Relaxed structures from a DFT study of SiHF2 adsorbed on Si-terminated C49-TiSi2(021) (axes a < c < b)

They can include metastable forms and reference structures, such as a clean host or a free molecule. Learned potentials proposed many of the starting structures, and made any amorphous part.

A slab (F2HSi61Ti30), relaxed in rev-vdW-DF2 with the first 50 atoms held:
94
Lattice="11.7086 0 0 -1.6479 11.592 0 0 0 25" pbc="T T F"
Si 1.822 2.099 6
Si 10.859 4.418 6
Si 8.188 6.736 6
Si 5.517 9.055 6
Si 2.845 11.373 6
Si 8.806 2.053 6.371
Si 6.135 4.371 6.371
Si 3.464 6.689 6.371
Si 0.793 9.008 6.371
Si 9.83 11.326 6.371
Ti 7.108 0.096 7.026
Ti 4.437 2.414 7.026
Ti 1.766 4.732 7.026
Ti -0.906 7.051 7.026
Ti 8.132 9.369 7.026
Ti 11.299 2.226 7.299
Ti 8.627 4.544 7.299
Ti 5.956 6.863 7.299
Ti 3.285 9.181 7.299
Ti 0.614 11.499 7.299
Si 9.6 0.269 7.954
Si 6.929 2.587 7.954
Si 4.258 4.906 7.954
Si 1.586 7.224 7.954
Si -1.085 9.543 7.954
Si 4.876 0.222 8.325
Si 2.205 2.541 8.325
Si -0.466 4.859 8.325
Si 8.571 7.177 8.325
Si 5.9 9.496 8.325
Si 0.732 0.844 9.162
Si 9.77 3.162 9.162
Si 7.098 5.481 9.162
Si 4.427 7.799 9.162
Si 1.756 10.117 9.162
Si 7.717 0.797 9.533
Si 5.045 3.115 9.533
Si 2.374 5.434 9.533
Si -0.297 7.752 9.533
Si 8.74 10.07 9.533
Ti 3.347 1.158 10.188
Ti 0.676 3.477 10.188
Ti 9.713 5.795 10.188
Ti 7.042 8.114 10.188
Ti 4.371 10.432 10.188
Ti 10.209 0.97 10.46
Ti 7.538 3.289 10.46
Ti 4.866 5.607 10.46
Ti 2.195 7.926 10.46
Ti -0.476 10.244 10.46
Si 5.842 1.337 11.132
Si 3.172 3.658 11.138
Si 9.541 8.292 11.138
Si 6.867 10.609 11.132
Si 0.506 5.98 11.157
Si 1.147 1.314 11.502
Si 10.149 3.599 11.481
Si 7.505 5.957 11.502
Si 4.837 8.276 11.51
Si 2.171 10.591 11.51
Si 8.698 1.927 12.327
Si 6.025 4.259 12.315
Si 3.366 6.58 12.325
Si 0.699 8.896 12.325
Si 9.735 11.201 12.316
Si 3.93 1.822 12.806
Si 7.617 8.784 12.806
Si 4.951 11.101 12.801
Si 1.259 4.147 12.857
Si 10.294 6.467 12.856
Ti 11.257 2.129 13.309
Ti 8.537 4.49 13.309
Ti 5.918 6.807 13.322
Ti 3.244 9.134 13.341
Ti 0.564 11.454 13.322
Ti 6.463 2.049 13.61
Ti 3.788 4.367 13.618
Ti 10.156 9.002 13.618
Ti 7.485 11.324 13.61
Ti 1.155 6.727 13.669
Si 10.975 4.552 14.27
Si 4.807 0.128 14.366
Si 2.14 2.414 14.366
Si 8.454 7.095 14.366
Si 5.816 9.414 14.366
Si 8.903 2.164 14.642
Si 6.216 4.463 14.63
Si 3.618 6.799 14.63
Si 0.879 9.176 14.629
Si 9.909 11.419 14.63
H 1.153 6.718 15.609
Si 0.178 5.603 16.086
F 1.101 4.72 17.049
F -0.827 6.399 17.045

A slab (F2HSi61Ti30), relaxed in rev-vdW-DF2 with the first 50 atoms held:
94
Lattice="11.7086 0 0 -1.6479 11.592 0 0 0 25" pbc="T T F"
Si 1.822 2.099 6
Si 10.859 4.418 6
Si 8.188 6.736 6
Si 5.517 9.055 6
Si 2.845 11.373 6
Si 8.806 2.053 6.371
Si 6.135 4.371 6.371
Si 3.464 6.689 6.371
Si 0.793 9.008 6.371
Si 9.83 11.326 6.371
Ti 7.108 0.096 7.026
Ti 4.437 2.414 7.026
Ti 1.766 4.732 7.026
Ti -0.906 7.051 7.026
Ti 8.132 9.369 7.026
Ti 11.299 2.226 7.299
Ti 8.627 4.544 7.299
Ti 5.956 6.863 7.299
Ti 3.285 9.181 7.299
Ti 0.614 11.499 7.299
Si 9.6 0.269 7.954
Si 6.929 2.587 7.954
Si 4.258 4.906 7.954
Si 1.586 7.224 7.954
Si -1.085 9.543 7.954
Si 4.876 0.222 8.325
Si 2.205 2.541 8.325
Si -0.466 4.859 8.325
Si 8.571 7.177 8.325
Si 5.9 9.496 8.325
Si 0.732 0.844 9.162
Si 9.77 3.162 9.162
Si 7.098 5.481 9.162
Si 4.427 7.799 9.162
Si 1.756 10.117 9.162
Si 7.717 0.797 9.533
Si 5.045 3.115 9.533
Si 2.374 5.434 9.533
Si -0.297 7.752 9.533
Si 8.74 10.07 9.533
Ti 3.347 1.158 10.188
Ti 0.676 3.477 10.188
Ti 9.713 5.795 10.188
Ti 7.042 8.114 10.188
Ti 4.371 10.432 10.188
Ti 10.209 0.97 10.46
Ti 7.538 3.289 10.46
Ti 4.866 5.607 10.46
Ti 2.195 7.926 10.46
Ti -0.476 10.244 10.46
Si 5.849 1.338 11.134
Si 3.177 3.66 11.146
Si 0.501 5.98 11.132
Si 9.539 8.29 11.134
Si 6.865 10.61 11.134
Si 1.115 1.285 11.482
Si 10.177 3.638 11.506
Si 7.513 5.961 11.512
Si 4.844 8.278 11.513
Si 2.169 10.588 11.508
Si 8.701 1.942 12.32
Si 6.046 4.264 12.318
Si 3.37 6.585 12.319
Si 0.698 8.888 12.321
Si 9.723 11.203 12.329
Si 3.947 1.819 12.842
Si 1.244 4.163 12.83
Si 10.287 6.461 12.814
Si 7.62 8.78 12.804
Si 4.948 11.094 12.812
Ti 11.224 2.167 13.309
Ti 8.581 4.487 13.327
Ti 5.91 6.81 13.337
Ti 3.235 9.126 13.329
Ti 0.566 11.418 13.313
Ti 6.456 2.048 13.62
Ti 3.814 4.393 13.601
Ti 1.119 6.678 13.62
Ti 10.155 9.002 13.615
Ti 7.483 11.32 13.614
Si 2.011 2.331 14.23
Si 4.802 0.102 14.374
Si -0.573 4.764 14.369
Si 8.481 7.089 14.365
Si 5.825 9.396 14.365
Si 8.889 2.145 14.635
Si 6.242 4.467 14.63
Si 3.544 6.802 14.631
Si 0.872 9.101 14.636
Si 9.923 11.434 14.642
Si 2.364 2.921 16.466
F 3.568 4 16.581
H 1.189 3.501 17.169
F 2.845 1.638 17.301

A slab (F2HSi61Ti30), relaxed in rev-vdW-DF2 with the first 50 atoms held:
94
Lattice="11.7086 0 0 -1.6479 11.592 0 0 0 25" pbc="T T F"
Si 1.822 2.099 6
Si 10.859 4.418 6
Si 8.188 6.736 6
Si 5.517 9.055 6
Si 2.845 11.373 6
Si 8.806 2.053 6.371
Si 6.135 4.371 6.371
Si 3.464 6.689 6.371
Si 0.793 9.008 6.371
Si 9.83 11.326 6.371
Ti 7.108 0.096 7.026
Ti 4.437 2.414 7.026
Ti 1.766 4.732 7.026
Ti -0.906 7.051 7.026
Ti 8.132 9.369 7.026
Ti 11.299 2.226 7.299
Ti 8.627 4.544 7.299
Ti 5.956 6.863 7.299
Ti 3.285 9.181 7.299
Ti 0.614 11.499 7.299
Si 9.6 0.269 7.954
Si 6.929 2.587 7.954
Si 4.258 4.906 7.954
Si 1.586 7.224 7.954
Si -1.085 9.543 7.954
Si 4.876 0.222 8.325
Si 2.205 2.541 8.325
Si -0.466 4.859 8.325
Si 8.571 7.177 8.325
Si 5.9 9.496 8.325
Si 0.732 0.844 9.162
Si 9.77 3.162 9.162
Si 7.098 5.481 9.162
Si 4.427 7.799 9.162
Si 1.756 10.117 9.162
Si 7.717 0.797 9.533
Si 5.045 3.115 9.533
Si 2.374 5.434 9.533
Si -0.297 7.752 9.533
Si 8.74 10.07 9.533
Ti 3.347 1.158 10.188
Ti 0.676 3.477 10.188
Ti 9.713 5.795 10.188
Ti 7.042 8.114 10.188
Ti 4.371 10.432 10.188
Ti 10.209 0.97 10.46
Ti 7.538 3.289 10.46
Ti 4.866 5.607 10.46
Ti 2.195 7.926 10.46
Ti -0.476 10.244 10.46
Si 5.844 1.335 11.134
Si 3.17 3.655 11.134
Si 0.506 5.974 11.134
Si 9.544 8.297 11.145
Si 6.866 10.618 11.132
Si 1.15 1.323 11.513
Si 10.183 3.633 11.508
Si 7.481 5.922 11.482
Si 4.834 8.274 11.506
Si 2.171 10.599 11.512
Si 8.712 1.933 12.321
Si 6.028 4.248 12.329
Si 3.359 6.578 12.32
Si 0.705 8.901 12.318
Si 9.736 11.222 12.319
Si 3.925 1.825 12.804
Si 1.254 4.139 12.812
Si 10.313 6.455 12.841
Si 7.61 8.801 12.829
Si 4.944 11.098 12.813
Ti 11.249 2.17 13.33
Ti 8.58 4.463 13.314
Ti 5.881 6.804 13.31
Ti 3.238 9.124 13.327
Ti 0.568 11.447 13.337
Ti 6.46 2.046 13.615
Ti 3.788 4.365 13.614
Ti 1.113 6.685 13.62
Ti 10.181 9.029 13.598
Ti 7.485 11.314 13.62
Si 8.379 6.971 14.232
Si 4.786 0.134 14.365
Si 2.131 2.441 14.365
Si -0.541 4.739 14.374
Si 5.792 9.401 14.367
Si 8.886 2.146 14.636
Si 6.227 4.478 14.642
Si 3.546 6.781 14.635
Si 0.898 9.103 14.63
Si 9.91 11.436 14.632
Si 8.723 7.556 16.472
F 9.95 8.605 16.607
H 7.553 8.161 17.16
F 9.164 6.258 17.308

A slab (F2HSi61Ti30), relaxed in rev-vdW-DF2 with the first 50 atoms held:
94
Lattice="11.7086 0 0 -1.6479 11.592 0 0 0 25" pbc="T T F"
Si 1.822 2.099 6
Si 10.859 4.418 6
Si 8.188 6.736 6
Si 5.517 9.055 6
Si 2.845 11.373 6
Si 8.806 2.053 6.371
Si 6.135 4.371 6.371
Si 3.464 6.689 6.371
Si 0.793 9.008 6.371
Si 9.83 11.326 6.371
Ti 7.108 0.096 7.026
Ti 4.437 2.414 7.026
Ti 1.766 4.732 7.026
Ti -0.906 7.051 7.026
Ti 8.132 9.369 7.026
Ti 11.299 2.226 7.299
Ti 8.627 4.544 7.299
Ti 5.956 6.863 7.299
Ti 3.285 9.181 7.299
Ti 0.614 11.499 7.299
Si 9.6 0.269 7.954
Si 6.929 2.587 7.954
Si 4.258 4.906 7.954
Si 1.586 7.224 7.954
Si -1.085 9.543 7.954
Si 4.876 0.222 8.325
Si 2.205 2.541 8.325
Si -0.466 4.859 8.325
Si 8.571 7.177 8.325
Si 5.9 9.496 8.325
Si 0.732 0.844 9.162
Si 9.77 3.162 9.162
Si 7.098 5.481 9.162
Si 4.427 7.799 9.162
Si 1.756 10.117 9.162
Si 7.717 0.797 9.533
Si 5.045 3.115 9.533
Si 2.374 5.434 9.533
Si -0.297 7.752 9.533
Si 8.74 10.07 9.533
Ti 3.347 1.158 10.188
Ti 0.676 3.477 10.188
Ti 9.713 5.795 10.188
Ti 7.042 8.114 10.188
Ti 4.371 10.432 10.188
Ti 10.209 0.97 10.46
Ti 7.538 3.289 10.46
Ti 4.866 5.607 10.46
Ti 2.195 7.926 10.46
Ti -0.476 10.244 10.46
Si 5.842 1.344 11.131
Si 3.173 3.654 11.133
Si 0.5 5.974 11.133
Si 9.545 8.292 11.131
Si 6.87 10.614 11.136
Si 1.151 1.326 11.514
Si 10.188 3.644 11.514
Si 7.512 5.952 11.51
Si 4.812 8.242 11.484
Si 2.164 10.594 11.51
Si 8.714 1.954 12.318
Si 6.042 4.253 12.323
Si 3.358 6.567 12.329
Si 0.689 8.898 12.323
Si 9.745 11.22 12.318
Si 3.921 1.825 12.81
Si 1.255 4.144 12.804
Si 10.293 6.457 12.809
Si 7.642 8.773 12.833
Si 4.939 11.119 12.832
Ti 11.255 2.176 13.336
Ti 8.579 4.488 13.336
Ti 5.908 6.786 13.318
Ti 3.215 9.123 13.318
Ti 0.564 11.443 13.337
Ti 6.46 2.041 13.617
Ti 3.789 4.365 13.614
Ti 1.117 6.684 13.614
Ti 10.149 9 13.618
Ti 7.507 11.349 13.563
Si 5.736 9.306 14.24
Si 4.767 0.134 14.37
Si 2.117 2.454 14.365
Si -0.54 4.76 14.364
Si 8.501 7.056 14.369
Si 8.889 2.151 14.633
Si 6.214 4.464 14.639
Si 3.554 6.793 14.643
Si 0.874 9.099 14.639
Si 9.914 11.421 14.634
Si 6.163 9.806 16.501
H 7.063 10.938 16.851
F 6.772 8.491 17.193
F 4.752 10.09 17.214

A slab (F2HSi61Ti30), relaxed in rev-vdW-DF2 with the first 50 atoms held:
94
Lattice="11.7086 0 0 -1.6479 11.592 0 0 0 25" pbc="T T F"
Si 1.822 2.099 6
Si 10.859 4.418 6
Si 8.188 6.736 6
Si 5.517 9.055 6
Si 2.845 11.373 6
Si 8.806 2.053 6.371
Si 6.135 4.371 6.371
Si 3.464 6.689 6.371
Si 0.793 9.008 6.371
Si 9.83 11.326 6.371
Ti 7.108 0.096 7.026
Ti 4.437 2.414 7.026
Ti 1.766 4.732 7.026
Ti -0.906 7.051 7.026
Ti 8.132 9.369 7.026
Ti 11.299 2.226 7.299
Ti 8.627 4.544 7.299
Ti 5.956 6.863 7.299
Ti 3.285 9.181 7.299
Ti 0.614 11.499 7.299
Si 9.6 0.269 7.954
Si 6.929 2.587 7.954
Si 4.258 4.906 7.954
Si 1.586 7.224 7.954
Si -1.085 9.543 7.954
Si 4.876 0.222 8.325
Si 2.205 2.541 8.325
Si -0.466 4.859 8.325
Si 8.571 7.177 8.325
Si 5.9 9.496 8.325
Si 0.732 0.844 9.162
Si 9.77 3.162 9.162
Si 7.098 5.481 9.162
Si 4.427 7.799 9.162
Si 1.756 10.117 9.162
Si 7.717 0.797 9.533
Si 5.045 3.115 9.533
Si 2.374 5.434 9.533
Si -0.297 7.752 9.533
Si 8.74 10.07 9.533
Ti 3.347 1.158 10.188
Ti 0.676 3.477 10.188
Ti 9.713 5.795 10.188
Ti 7.042 8.114 10.188
Ti 4.371 10.432 10.188
Ti 10.209 0.97 10.46
Ti 7.538 3.289 10.46
Ti 4.866 5.607 10.46
Ti 2.195 7.926 10.46
Ti -0.476 10.244 10.46
Si 5.843 1.337 11.134
Si 3.174 3.651 11.135
Si 0.509 5.971 11.13
Si 9.54 8.289 11.136
Si 6.865 10.616 11.126
Si 1.133 1.326 11.501
Si 10.187 3.637 11.512
Si 7.507 5.949 11.512
Si 4.845 8.267 11.491
Si 2.155 10.582 11.515
Si 8.72 1.945 12.325
Si 6.039 4.258 12.321
Si 3.368 6.578 12.318
Si 9.734 11.206 12.318
Si 0.679 8.897 12.406
Si 3.938 1.826 12.811
Si 1.262 4.141 12.804
Si 10.317 6.452 12.816
Si 7.605 8.803 12.79
Si 4.953 11.107 12.802
Ti 11.257 2.163 13.338
Ti 8.587 4.482 13.342
Ti 5.886 6.816 13.327
Ti 3.306 9.119 13.308
Ti 0.552 11.507 13.316
Ti 6.472 2.052 13.612
Ti 3.787 4.37 13.608
Ti 1.139 6.667 13.583
Ti 10.131 8.984 13.634
Ti 7.488 11.325 13.611
Si 8.373 6.998 14.22
Si 4.813 0.125 14.38
Si 2.131 2.45 14.352
Si -0.524 4.747 14.364
Si 5.821 9.409 14.351
Si 8.896 2.144 14.644
Si 6.195 4.456 14.639
Si 3.545 6.786 14.639
Si 9.902 11.423 14.63
Si 1.182 9.389 14.724
H 9.799 8.277 15.364
Si -0.5 8.645 16.085
F -0.239 7.251 16.84
F -0.898 9.645 17.275
